Relaxed structures from a DFT study of a free-standing (011) film of 6 cation layers cut from monoclinic (P21/c) HfO2; bare

They can include metastable forms, forms that only their symmetry keeps from distorting, and reference structures, such as a clean host or a free molecule. Many lattices were held, and may come from another functional. Learned potentials proposed many of the starting structures, and made any amorphous part.

A film (12 Hf and 24 O atoms), relaxed in r2SCAN+rVV10:
36
Lattice="5.0868 0 0 0.8486 7.3276 0 0 0 23.7" pbc="T T F"
O 3.392 0.085 7
O 0.767 2.779 7.161
O 1.603 6.28 7.296
Hf 1.74 0.869 7.634
Hf 2.098 4.297 7.559
O 3.997 4.776 8.029
O 2.93 2.486 8.254
Hf 5.008 6.498 8.611
O 0.141 1.006 9.09
Hf 4.668 3.019 9.068
O 1.129 4.564 9.242
O 3.283 7.319 9.38
O 3.495 3.721 10.648
O 5.676 6.438 10.823
Hf 1.273 0.608 10.969
O 0.688 2.664 10.951
Hf 1.744 4.603 11.296
O 3.059 1.188 11.798
O 2.872 6.17 11.901
Hf 4.187 2.754 12.404
O 5.243 4.694 12.749
Hf 4.658 6.749 12.731
O 0.255 0.919 12.877
O 2.437 3.637 13.052
O 2.648 0.037 14.32
O 4.802 2.792 14.457
Hf 1.263 4.338 14.632
O 5.79 6.351 14.61
Hf 0.923 0.858 15.089
O 3 4.871 15.447
O 1.934 2.58 15.67
Hf 3.833 3.06 16.14
Hf 4.191 6.488 16.066
O 4.328 1.077 16.404
O 5.165 4.577 16.538
O 2.539 7.272 16.7
